Relaxed structures: Na2LiCoH6

Films of Na2LiCoH6 with (11-20) faces were cut to different thicknesses. Each has the bulk's composition, and bare surfaces. Indices refer to the conventional cell of the ordered crystal (P-3m1). The in-plane lattice was held at the bulk's, and all atoms relaxed.

Na2LiCoH6 (P-3m1), relaxed in PBEsol:
{"group": "P-3m1", "cell": {"a": 5.023, "c": 4.742}, "sites": [["Co", "1b", 0, 0, 0.5], ["H", "6i", 0.1437, 0.2873, 0.31], ["Li", "1a", 0, 0, 0], ["Na", "2d", "1/3", "2/3", 0.6585]]}

Na2LiCoH6 (P-3m1), relaxed in r2SCAN+rVV10:
{"group": "P-3m1", "cell": {"a": 5.0, "c": 4.717}, "sites": [["Co", "1b", 0, 0, 0.5], ["H", "6i", 0.1444, 0.2889, 0.3086], ["Li", "1a", 0, 0, 0], ["Na", "2d", "1/3", "2/3", 0.66]]}

The (11-20) surface of Na2LiCoH6 (P-3m1), 5.0 Å film, relaxed in HSE06:
20
Lattice="4.7469 0 0 0 8.7468 0 0 0 17.6764" pbc="T T F"
H 1.556 3.725 6.709
H 3.191 5.022 6.709
Li 0 4.373 7.505
Na 1.496 1.693 7.738
H 3.31 3.143 7.747
H 1.436 5.604 7.747
Na 3.25 7.054 7.738
Co 2.373 4.373 7.832
H 3.322 0.602 8.745
H 1.425 8.145 8.745
H 1.425 3.771 8.931
H 3.322 4.976 8.931
Co 2.373 0 9.844
H 1.436 1.231 9.929
Na 3.25 2.681 9.938
Na 1.496 6.066 9.938
H 3.31 7.516 9.929
Li 0 0 10.172
H 3.191 0.649 10.967
H 1.556 8.098 10.967

The (11-20) surface of Na2LiCoH6 (P-3m1), 5.0 Å film, relaxed in PBEsol:
20
Lattice="4.7416 0 0 0 8.7 0 0 0 17.6764" pbc="T T F"
H 1.59 3.73 6.676
H 3.151 4.97 6.676
Li 0 4.35 7.501
H 3.287 3.116 7.7
H 1.455 5.584 7.7
Na 1.472 1.668 7.752
Co 2.371 4.35 7.826
Na 3.269 7.032 7.752
H 3.337 0.598 8.772
H 1.405 8.102 8.772
H 1.405 3.752 8.904
H 3.337 4.948 8.904
Co 2.371 0 9.851
Na 3.269 2.682 9.925
Na 1.472 6.018 9.925
H 1.455 1.234 9.976
H 3.287 7.466 9.976
Li 0 0 10.175
H 3.151 0.62 11.001
H 1.59 8.08 11.001

The (11-20) surface of Na2LiCoH6 (P-3m1), 5.0 Å film, relaxed in r2SCAN:
20
Lattice="4.7376 0 0 0 8.7156 0 0 0 17.6764" pbc="T T F"
H 1.565 3.715 6.69
H 3.172 5.001 6.69
Li 0 4.358 7.484
Na 1.476 1.676 7.747
H 3.295 3.125 7.727
H 1.442 5.59 7.727
Na 3.262 7.039 7.747
Co 2.369 4.358 7.819
H 3.319 0.604 8.766
H 1.419 8.112 8.766
H 1.419 3.754 8.91
H 3.319 4.961 8.91
Co 2.369 0 9.857
H 1.442 1.233 9.949
Na 3.262 2.681 9.93
Na 1.476 6.034 9.93
H 3.295 7.483 9.949
Li 0 0 10.192
H 3.172 0.643 10.986
H 1.565 8.073 10.986

The (11-20) surface of Na2LiCoH6 (P-3m1), 5.0 Å film, relaxed in r2SCAN+rVV10:
20
Lattice="4.7104 0 0 0 8.6572 0 0 0 17.6764" pbc="T T F"
H 1.557 3.683 6.679
H 3.154 4.974 6.679
Li 0 4.329 7.465
H 3.28 3.094 7.718
H 1.431 5.563 7.718
Na 1.447 1.656 7.754
Co 2.355 4.329 7.81
Na 3.263 7.002 7.754
H 3.306 0.603 8.775
H 1.404 8.054 8.775
H 1.404 3.726 8.901
H 3.306 4.931 8.901
Co 2.355 0 9.867
Na 3.263 2.673 9.922
Na 1.447 5.984 9.922
H 1.431 1.235 9.959
H 3.28 7.423 9.959
Li 0 0 10.212
H 3.154 0.645 10.998
H 1.557 8.012 10.998

The (11-20) surface of Na2LiCoH6 (P-3m1), 7.5 Å film, relaxed in HSE06:
30
Lattice="4.7469 0 0 0 8.7468 0 0 0 20.188" pbc="T T F"
H 1.576 3.689 6.526
H 3.171 5.058 6.526
Li 0 4.373 7.25
H 3.345 3.154 7.638
Co 2.373 4.373 7.65
H 1.402 5.592 7.638
Na 1.624 1.746 7.812
Na 3.123 7 7.812
H 1.443 3.741 8.725
H 3.304 5.006 8.725
H 3.296 0.591 8.993
H 1.451 8.156 8.993
Li 0 0 10.094
Co 2.373 0 10.094
H 1.499 1.269 10.094
Na 3.316 3.117 10.094
Na 1.431 5.63 10.094
H 3.248 7.478 10.094
H 3.296 0.591 11.195
H 1.451 8.156 11.195
H 1.443 3.741 11.463
H 3.304 5.006 11.463
Na 1.624 1.746 12.376
Na 3.123 7 12.376
H 3.345 3.154 12.549
Co 2.373 4.373 12.538
H 1.402 5.592 12.549
Li 0 4.373 12.938
H 1.576 3.689 13.662
H 3.171 5.058 13.662

The (11-20) surface of Na2LiCoH6 (P-3m1), 7.5 Å film, relaxed in PBEsol:
30
Lattice="4.7416 0 0 0 8.7 0 0 0 20.188" pbc="T T F"
H 1.604 3.703 6.503
H 3.138 4.997 6.503
Li 0 4.35 7.278
H 3.322 3.127 7.616
H 1.42 5.573 7.616
Co 2.371 4.35 7.654
Na 1.588 1.728 7.811
Na 3.154 6.972 7.811
H 1.424 3.737 8.723
H 3.317 4.963 8.723
H 3.282 0.605 9.001
H 1.46 8.096 9.001
Li 0 0 10.094
Co 2.371 0 10.094
H 1.504 1.268 10.094
Na 3.309 3.084 10.094
Na 1.432 5.616 10.094
H 3.238 7.432 10.094
H 3.282 0.605 11.187
H 1.46 8.096 11.187
H 1.424 3.737 11.465
H 3.317 4.963 11.465
Na 1.588 1.728 12.377
Na 3.154 6.972 12.377
Co 2.371 4.35 12.533
H 3.322 3.127 12.572
H 1.42 5.573 12.572
Li 0 4.35 12.91
H 1.604 3.703 13.685
H 3.138 4.997 13.685

The (11-20) surface of Na2LiCoH6 (P-3m1), 7.5 Å film, relaxed in r2SCAN:
30
Lattice="4.7376 0 0 0 8.7156 0 0 0 20.188" pbc="T T F"
H 1.58 3.683 6.522
H 3.157 5.032 6.522
Li 0 4.358 7.258
H 3.329 3.136 7.636
H 1.408 5.58 7.636
Co 2.369 4.358 7.652
Na 1.597 1.732 7.811
Na 3.14 6.984 7.811
H 1.438 3.731 8.725
H 3.299 4.984 8.725
H 3.284 0.597 8.996
H 1.454 8.119 8.996
Li 0 0 10.094
Co 2.369 0 10.094
H 1.5 1.268 10.094
Na 3.31 3.096 10.094
Na 1.428 5.62 10.094
H 3.237 7.447 10.094
H 3.284 0.597 11.192
H 1.454 8.119 11.192
H 1.438 3.731 11.463
H 3.299 4.984 11.463
Na 1.597 1.732 12.377
Na 3.14 6.984 12.377
Co 2.369 4.358 12.536
H 3.329 3.136 12.552
H 1.408 5.58 12.552
Li 0 4.358 12.93
H 1.58 3.683 13.666
H 3.157 5.032 13.666

The (11-20) surface of Na2LiCoH6 (P-3m1), 7.5 Å film, relaxed in r2SCAN+rVV10:
30
Lattice="4.7104 0 0 0 8.6572 0 0 0 20.188" pbc="T T F"
H 1.569 3.656 6.527
H 3.141 5.002 6.527
Li 0 4.329 7.267
H 3.312 3.102 7.646
H 1.399 5.555 7.646
Co 2.355 4.329 7.66
Na 1.564 1.712 7.813
Na 3.147 6.945 7.813
H 1.423 3.705 8.733
H 3.287 4.952 8.733
H 3.268 0.6 8.996
H 1.442 8.057 8.996
Li 0 0 10.094
Co 2.355 0 10.094
H 1.486 1.268 10.094
Na 3.3 3.066 10.094
Na 1.41 5.591 10.094
H 3.224 7.39 10.094
H 3.268 0.6 11.192
H 1.442 8.057 11.192
H 1.423 3.705 11.454
H 3.287 4.952 11.454
Na 1.564 1.712 12.375
Na 3.147 6.945 12.375
H 3.312 3.102 12.542
Co 2.355 4.329 12.528
H 1.399 5.555 12.542
Li 0 4.329 12.921
H 1.569 3.656 13.66
H 3.141 5.002 13.66

The (11-20) surface of Na2LiCoH6 (P-3m1), 10.0 Å film, relaxed in HSE06:
40
Lattice="4.7469 0 0 0 8.7468 0 0 0 22.6995" pbc="T T F"
H 1.562 3.715 6.607
H 3.185 5.032 6.607
Li 0 4.373 7.397
H 3.33 3.148 7.713
Co 2.373 4.373 7.734
H 1.416 5.599 7.713
Na 1.59 1.744 7.757
Na 3.157 7.002 7.757
H 1.429 3.753 8.81
H 3.317 4.994 8.81
H 3.297 0.589 8.851
H 1.45 8.158 8.851
Li 0 0 9.982
Co 2.373 0 9.956
H 1.476 1.255 10.014
H 3.271 7.492 10.014
Na 3.173 2.987 10.133
Na 1.574 5.76 10.133
H 3.278 0.635 11.033
H 1.469 8.112 11.033
H 1.469 3.738 11.667
H 3.278 5.008 11.667
Na 1.574 1.387 12.567
Na 3.173 7.36 12.567
H 3.271 3.118 12.685
Li 0 4.373 12.718
Co 2.373 4.373 12.743
H 1.476 5.628 12.685
H 1.45 3.785 13.849
H 3.297 4.962 13.849
H 3.317 0.62 13.889
H 1.429 8.127 13.889
Na 3.157 2.629 14.943
Na 1.59 6.118 14.943
Co 2.373 0 14.965
H 1.416 1.225 14.986
H 3.33 7.521 14.986
Li 0 0 15.302
H 3.185 0.658 16.093
H 1.562 8.088 16.093

The (11-20) surface of Na2LiCoH6 (P-3m1), 10.0 Å film, relaxed in PBEsol:
40
Lattice="4.7416 0 0 0 8.7 0 0 0 22.6995" pbc="T T F"
H 1.593 3.724 6.586
H 3.149 4.976 6.586
Li 0 4.35 7.413
H 3.309 3.121 7.691
Co 2.371 4.35 7.74
H 1.433 5.579 7.691
Na 1.555 1.723 7.773
Na 3.187 6.977 7.773
H 1.413 3.743 8.807
H 3.329 4.957 8.807
H 3.288 0.599 8.874
H 1.453 8.101 8.874
Li 0 0 10.006
Co 2.371 0 9.972
H 1.483 1.255 10.044
H 3.259 7.445 10.044
Na 3.187 2.965 10.125
Na 1.554 5.736 10.125
H 3.257 0.636 11.053
H 1.484 8.064 11.053
H 1.484 3.714 11.647
H 3.257 4.986 11.647
Na 1.554 1.386 12.575
Na 3.187 7.315 12.575
H 3.259 3.095 12.655
Li 0 4.35 12.693
Co 2.371 4.35 12.727
H 1.483 5.605 12.655
H 1.453 3.751 13.825
H 3.288 4.949 13.825
H 3.329 0.607 13.892
H 1.413 8.093 13.892
Na 3.187 2.627 14.927
Na 1.555 6.073 14.927
Co 2.371 0 14.959
H 1.433 1.229 15.008
H 3.309 7.471 15.008
Li 0 0 15.287
H 3.149 0.626 16.113
H 1.593 8.074 16.113

The (11-20) surface of Na2LiCoH6 (P-3m1), 10.0 Å film, relaxed in r2SCAN:
40
Lattice="4.7376 0 0 0 8.7156 0 0 0 22.6995" pbc="T T F"
H 1.568 3.708 6.601
H 3.17 5.008 6.601
Li 0 4.358 7.4
H 3.315 3.129 7.707
Co 2.369 4.358 7.734
H 1.423 5.586 7.707
Na 1.564 1.729 7.766
Na 3.174 6.987 7.766
H 1.425 3.741 8.807
H 3.313 4.975 8.807
H 3.287 0.594 8.869
H 1.451 8.122 8.869
Li 0 0 10.002
Co 2.369 0 9.971
H 1.478 1.255 10.03
H 3.26 7.461 10.03
Na 3.177 2.972 10.129
Na 1.56 5.744 10.129
H 3.263 0.635 11.049
H 1.474 8.081 11.049
H 1.474 3.723 11.65
H 3.263 4.992 11.65
Na 1.56 1.386 12.57
Na 3.177 7.33 12.57
H 3.26 3.103 12.669
Li 0 4.358 12.697
Co 2.369 4.358 12.728
H 1.478 5.613 12.669
H 1.451 3.764 13.83
H 3.287 4.952 13.83
H 3.313 0.617 13.893
H 1.425 8.099 13.893
Na 3.174 2.629 14.933
Na 1.564 6.086 14.933
Co 2.369 0 14.966
H 1.423 1.228 14.992
H 3.315 7.487 14.992
Li 0 0 15.3
H 3.17 0.65 16.098
H 1.568 8.065 16.098

The (11-20) surface of Na2LiCoH6 (P-3m1), 10.0 Å film, relaxed in r2SCAN+rVV10:
40
Lattice="4.7104 0 0 0 8.6572 0 0 0 22.6995" pbc="T T F"
H 1.557 3.679 6.609
H 3.153 4.979 6.609
Li 0 4.329 7.407
H 3.297 3.096 7.718
Co 2.355 4.329 7.744
H 1.413 5.561 7.718
Na 1.529 1.708 7.781
Na 3.181 6.949 7.781
H 1.41 3.714 8.818
H 3.3 4.943 8.818
H 3.272 0.597 8.883
H 1.438 8.06 8.883
Li 0 0 10.02
Co 2.355 0 9.986
H 1.464 1.255 10.046
H 3.246 7.402 10.046
Na 3.177 2.949 10.13
Na 1.534 5.708 10.13
H 3.247 0.635 11.066
H 1.463 8.022 11.066
H 1.463 3.693 11.634
H 3.247 4.964 11.634
Na 1.534 1.379 12.57
Na 3.177 7.278 12.57
H 3.246 3.073 12.654
Li 0 4.329 12.679
Co 2.355 4.329 12.714
H 1.464 5.584 12.654
H 1.438 3.731 13.816
H 3.272 4.926 13.816
H 3.3 0.614 13.881
H 1.41 8.043 13.881
Na 3.181 2.62 14.919
Na 1.529 6.037 14.919
Co 2.355 0 14.956
H 1.413 1.232 14.982
H 3.297 7.425 14.982
Li 0 0 15.293
H 3.153 0.65 16.09
H 1.557 8.007 16.09
